Relaxed structures: P-3m1 MgAl2C2(10-11) on Pnma LaFeO3(100)

4 cells of MgAl2C2(10-11) on 2 of LaFeO3(100), with [01-1-1] along [010]; the film is strained by +4.4% and −4.6% in the plane and +0.6% along its normal. The learned potential PET-MAD placed the film on the substrate, for up to three pairs of terminations. DFT then relaxed up to 6 Å on each side of the interface, with the rest of the substrate held and the rest of the film rigid, and the same atoms of each slab alone.

The interface (56 Al, 56 C, 28 Fe, 28 La, 28 Mg and 84 O atoms), relaxed in r2SCAN+rVV10:
280
Lattice="0 7.8196 0 -11.0664 0 0 0 0 50.4" pbc="T T F"
O -7.26 0.089 6.698
O -1.726 0.089 6.698
O -7.263 3.819 6.698
O -1.73 3.819 6.698
La -8.133 5.866 7.528
La -2.599 5.866 7.528
O -10.664 1.957 7.568
O -5.131 1.957 7.568
Fe -5.684 0.086 7.743
Fe -0.15 0.086 7.743
Fe -5.685 3.827 7.741
Fe -0.152 3.827 7.741
O -5.728 5.861 7.734
O -0.195 5.861 7.734
La -8.249 1.957 7.75
La -2.716 1.957 7.75
O -9.526 4.141 8.768
O -3.993 4.141 8.768
O -9.528 7.588 8.765
O -3.995 7.588 8.765
O -6.714 0.262 9.336
O -1.181 0.262 9.336
O -6.715 3.643 9.335
O -1.182 3.643 9.335
La -10.987 5.864 10.218
La -5.454 5.864 10.218
Fe -8.318 0.021 10.398
Fe -2.785 0.021 10.398
O -8.682 1.955 10.361
O -3.149 1.955 10.361
Fe -8.318 3.89 10.399
Fe -2.785 3.89 10.399
O -7.963 5.865 10.386
O -2.429 5.865 10.386
La -5.553 1.955 10.602
La -0.02 1.955 10.602
O -9.843 4.206 11.621
O -4.31 4.206 11.621
O -9.843 7.522 11.622
O -4.31 7.522 11.622
O -7.094 0.311 11.962
O -1.561 0.311 11.962
O -7.094 3.599 11.962
O -1.561 3.599 11.962
La -8.335 5.865 13
La -2.802 5.865 13
O -10.653 1.955 13.088
O -5.12 1.955 13.088
Fe -5.533 0 13.166
Fe 0 0 13.166
Fe -5.533 3.91 13.166
Fe 0 3.91 13.166
O -5.947 5.865 13.244
O -0.413 5.865 13.244
La -8.265 1.955 13.332
La -2.731 1.955 13.332
O -9.505 4.221 14.369
O -3.972 4.221 14.369
O -9.505 7.508 14.369
O -3.972 7.508 14.369
O -6.739 0.311 14.734
O -1.206 0.311 14.734
O -6.739 3.599 14.734
O -1.206 3.599 14.734
La -11.031 5.865 15.772
La -5.498 5.865 15.772
Fe -8.3 0 15.938
Fe -2.767 0 15.938
O -8.713 1.955 15.86
O -3.18 1.955 15.86
Fe -8.3 3.91 15.938
Fe -2.767 3.91 15.938
O -7.886 5.865 16.015
O -2.353 5.865 16.015
La -5.568 1.955 16.104
La -0.035 1.955 16.104
O -9.861 4.221 17.141
O -4.328 4.221 17.141
O -9.861 7.508 17.141
O -4.328 7.508 17.141
O -7.094 0.311 17.506
O -1.561 0.311 17.506
O -7.094 3.599 17.506
O -1.561 3.599 17.506
La -8.335 5.865 18.544
La -2.802 5.865 18.544
O -10.653 1.955 18.632
O -5.12 1.955 18.632
Fe -5.533 0 18.709
Fe 0 0 18.709
Fe -5.533 3.91 18.709
Fe 0 3.91 18.709
O -5.947 5.865 18.787
O -0.413 5.865 18.787
La -8.265 1.955 18.875
La -2.731 1.955 18.875
O -9.505 4.221 19.913
O -3.972 4.221 19.913
O -9.505 7.508 19.913
O -3.972 7.508 19.913
O -6.745 0.314 20.32
O -1.22 0.376 20.276
O -6.75 3.539 20.288
O -1.197 3.577 20.314
La -11.008 5.87 21.257
La -5.54 5.93 21.324
O -3.193 1.961 21.539
Fe -8.308 3.919 21.483
Fe -2.813 3.895 21.493
O -2.328 5.816 21.546
Fe -2.766 7.786 21.459
O -8.65 1.925 21.589
O -7.941 5.865 21.551
Fe -8.325 7.777 21.581
La -5.63 1.875 21.697
La -0.086 2.067 21.737
O -9.913 4.204 22.552
O -4.455 4.24 22.647
O -4.307 7.548 22.623
O -9.994 7.594 22.646
O -1.531 0.174 23.075
O -7.09 3.69 23.114
O -7.015 0.095 23.217
O -1.48 3.49 23.365
La -2.728 5.819 23.983
La -8.707 5.605 24.147
Fe -0.007 0.006 24.311
La -3.059 1.694 24.253
La -8.156 1.918 24.328
Fe -5.507 4.023 24.28
O -5.612 2.027 24.704
O -0.313 5.971 24.786
Fe -5.831 7.465 24.941
O -6.315 5.587 24.99
O -9.243 7.795 25.049
Fe -0.4 3.465 25.089
O -3.68 3.973 25.055
O -0.716 1.552 25.196
O -9.563 3.587 25.214
O -3.925 7.441 25.239
Al -5.595 1.874 26.553
Al -0.174 5.799 26.603
Al -3.074 3.803 26.708
Al -8.611 7.642 26.709
C -6.561 0.099 26.922
C -1.038 3.994 27.024
Mg -6.385 5.453 27.078
Mg -0.971 1.523 27.226
Mg -9.275 3.594 27.221
Mg -3.64 7.465 27.206
C -3.739 2.027 27.254
C -9.348 5.926 27.268
C -6.741 3.264 27.508
C -9.53 1.32 27.722
C -1.244 7.167 27.652
C -4.025 5.242 27.758
Al -7.667 1.673 28.213
Al -4.924 3.568 28.34
Al -2.164 5.564 28.304
Al -10.457 7.474 28.351
Al -0.569 3.635 29.124
Al -8.857 5.579 29.145
Al -6.098 7.546 29.083
Al -3.334 1.666 29.152
C -1.475 2.015 29.849
C -6.998 5.929 29.845
C -4.249 0.054 29.862
C -9.766 3.961 29.863
Mg -9.849 1.664 29.987
Mg -7.133 3.601 30.04
Mg -4.387 5.572 30.006
Mg -1.587 7.513 30.034
C -7.23 1.27 30.13
C -4.524 3.241 30.248
C -1.694 5.166 30.185
C -10.038 7.158 30.257
Al -5.373 1.561 30.83
Al -2.617 3.531 30.829
Al -10.896 5.48 30.837
Al -8.136 7.445 30.817
Al -1.08 1.694 31.796
Al -9.397 3.643 31.811
Al -6.618 5.607 31.802
Al -3.861 7.553 31.806
C -1.963 0.037 32.48
C -10.262 1.992 32.48
C -7.496 3.947 32.48
C -4.729 5.902 32.48
Mg -7.641 1.629 32.635
Mg -4.875 3.584 32.635
Mg -2.108 5.539 32.635
Mg -10.408 7.494 32.635
C -5.018 1.267 32.79
C -2.252 3.222 32.79
C -10.551 5.177 32.79
C -7.785 7.132 32.79
Al -3.133 1.571 33.457
Al -0.366 3.526 33.457
Al -8.666 5.481 33.457
Al -5.899 7.436 33.457
Al -9.918 1.668 34.429
Al -7.151 3.623 34.429
Al -4.385 5.578 34.429
Al -1.618 7.533 34.429
C -10.8 0.018 35.097
C -8.033 1.973 35.097
C -5.266 3.928 35.097
C -2.5 5.883 35.097
Mg -5.412 1.61 35.252
Mg -2.645 3.565 35.252
Mg -10.945 5.52 35.252
Mg -8.178 7.475 35.252
C -2.789 1.248 35.406
C -0.022 3.203 35.406
C -8.322 5.158 35.406
C -5.555 7.113 35.406
Al -0.903 1.552 36.074
Al -9.203 3.507 36.074
Al -6.436 5.462 36.074
Al -3.67 7.417 36.074
Al -7.688 1.649 37.046
Al -4.922 3.604 37.046
Al -2.155 5.559 37.046
Al -10.455 7.514 37.046
C -5.804 1.954 37.713
C -3.037 3.909 37.713
C -0.27 5.864 37.713
C -8.57 7.819 37.713
Mg -3.182 1.591 37.868
Mg -0.416 3.546 37.868
Mg -8.716 5.501 37.868
Mg -5.949 7.455 37.868
C -0.559 1.229 38.023
C -8.859 3.184 38.023
C -6.092 5.139 38.023
C -3.326 7.094 38.023
Al -9.74 1.533 38.69
Al -6.974 3.488 38.69
Al -4.207 5.443 38.69
Al -1.44 7.398 38.69
Al -5.448 1.649 39.661
Al -2.682 3.604 39.661
Al -10.981 5.559 39.661
Al -8.215 7.514 39.661
C -3.562 1.944 40.296
C -0.796 3.899 40.296
C -9.096 5.854 40.296
C -6.329 7.809 40.296
Mg -0.953 1.586 40.457
Mg -9.252 3.541 40.457
Mg -6.486 5.496 40.457
Mg -3.719 7.45 40.457
C -9.363 1.235 40.649
C -6.596 3.19 40.649
C -3.829 5.145 40.649
C -1.063 7.1 40.649
Al -7.479 1.547 41.333
Al -4.713 3.502 41.333
Al -1.946 5.457 41.333
Al -10.246 7.412 41.333
Al -3.168 1.591 42.233
Al -0.402 3.546 42.233
Al -8.701 5.501 42.233
Al -5.935 7.456 42.233
C -4.111 0.005 42.936
C -1.344 1.96 42.936
C -9.644 3.914 42.936
C -6.878 5.869 42.936
Mg -9.794 1.673 43.181
Mg -7.027 3.627 43.181
Mg -4.261 5.582 43.181
Mg -1.494 7.537 43.181
C -7.097 1.247 43.304
C -4.331 3.202 43.304
C -1.564 5.157 43.304
C -9.864 7.112 43.304
Al -5.189 1.499 43.751
Al -2.423 3.454 43.751
Al -10.723 5.409 43.751
Al -7.956 7.364 43.751

The strained slab of P-3m1 MgAl2C2(10-11) alone (56 Al, 56 C and 28 Mg atoms), relaxed in r2SCAN+rVV10:
140
Lattice="0 7.8196 0 -11.0664 0 0 0 0 30.24" pbc="T T F"
Al -5.658 1.717 6.607
Al -2.89 3.671 6.607
Al -0.122 5.625 6.607
Al -8.422 7.581 6.607
C -6.518 0.017 7.064
C -3.754 1.972 7.063
C -0.985 3.927 7.063
C -9.283 5.881 7.063
Mg -0.987 1.554 7.194
Mg -9.287 3.509 7.195
Mg -6.528 5.464 7.197
Mg -3.764 7.419 7.196
C -9.502 1.259 7.433
C -6.737 3.214 7.434
C -3.969 5.168 7.434
C -1.201 7.123 7.433
Al -7.668 1.61 8.129
Al -4.902 3.566 8.127
Al -2.135 5.521 8.126
Al -10.434 7.475 8.128
Al -3.349 1.671 9.036
Al -0.583 3.626 9.036
Al -8.883 5.58 9.038
Al -6.116 7.535 9.038
C -4.237 0.028 9.72
C -1.47 1.983 9.72
C -9.77 3.938 9.72
C -7.004 5.892 9.72
Mg -9.892 1.63 9.908
Mg -7.123 3.585 9.908
Mg -4.356 5.54 9.906
Mg -1.59 7.495 9.907
C -7.263 1.268 10.063
C -4.497 3.224 10.062
C -1.731 5.179 10.061
C -10.03 7.133 10.062
Al -5.38 1.565 10.706
Al -2.614 3.52 10.705
Al -10.915 5.475 10.706
Al -8.148 7.43 10.706
Al -1.097 1.683 11.681
Al -9.397 3.638 11.681
Al -6.63 5.593 11.681
Al -3.864 7.548 11.68
C -1.971 0.031 12.348
C -10.271 1.986 12.348
C -7.504 3.941 12.348
C -4.737 5.896 12.348
Mg -7.649 1.623 12.502
Mg -4.883 3.578 12.502
Mg -2.116 5.532 12.502
Mg -10.416 7.487 12.502
C -5.026 1.261 12.657
C -2.26 3.216 12.657
C -10.559 5.17 12.657
C -7.793 7.125 12.657
Al -3.141 1.565 13.324
Al -0.374 3.52 13.324
Al -8.674 5.475 13.324
Al -5.907 7.429 13.324
Al -9.926 1.662 14.297
Al -7.159 3.617 14.297
Al -4.393 5.572 14.297
Al -1.626 7.527 14.297
C -10.808 0.012 14.964
C -8.041 1.967 14.964
C -5.274 3.922 14.964
C -2.508 5.877 14.964
Mg -5.42 1.603 15.119
Mg -2.653 3.558 15.119
Mg -10.953 5.513 15.119
Mg -8.186 7.468 15.119
C -2.797 1.242 15.274
C -0.03 3.196 15.274
C -8.33 5.151 15.274
C -5.563 7.106 15.274
Al -0.911 1.546 15.941
Al -9.211 3.501 15.941
Al -6.444 5.455 15.941
Al -3.678 7.41 15.941
Al -7.696 1.643 16.913
Al -4.93 3.598 16.913
Al -2.163 5.553 16.913
Al -10.463 7.508 16.913
C -5.811 1.948 17.581
C -3.045 3.902 17.581
C -0.278 5.857 17.581
C -8.578 7.812 17.581
Mg -3.19 1.584 17.736
Mg -0.424 3.539 17.736
Mg -8.723 5.494 17.736
Mg -5.957 7.449 17.736
C -0.567 1.222 17.89
C -8.867 3.177 17.89
C -6.1 5.132 17.89
C -3.334 7.087 17.89
Al -9.748 1.527 18.557
Al -6.982 3.482 18.557
Al -4.215 5.436 18.557
Al -1.448 7.391 18.557
Al -5.456 1.643 19.528
Al -2.689 3.598 19.528
Al -10.989 5.553 19.528
Al -8.223 7.508 19.528
C -3.571 1.938 20.163
C -0.804 3.893 20.163
C -9.104 5.848 20.163
C -6.337 7.802 20.163
Mg -0.961 1.579 20.325
Mg -9.26 3.534 20.325
Mg -6.494 5.489 20.325
Mg -3.727 7.444 20.325
C -9.371 1.229 20.517
C -6.604 3.183 20.517
C -3.837 5.138 20.517
C -1.071 7.093 20.517
Al -7.487 1.541 21.2
Al -4.721 3.496 21.2
Al -1.954 5.45 21.2
Al -10.254 7.405 21.2
Al -3.176 1.585 22.101
Al -0.41 3.54 22.101
Al -8.709 5.495 22.101
Al -5.943 7.449 22.101
C -1.352 1.953 22.804
C -9.652 3.908 22.804
C -6.886 5.863 22.804
C -4.119 7.818 22.804
Mg -9.802 1.666 23.048
Mg -7.036 3.621 23.048
Mg -4.269 5.576 23.048
Mg -1.502 7.531 23.048
C -7.105 1.241 23.171
C -4.339 3.196 23.171
C -1.572 5.151 23.171
C -9.872 7.105 23.171
Al -5.197 1.493 23.618
Al -2.431 3.447 23.618
Al -10.731 5.402 23.618
Al -7.964 7.357 23.618
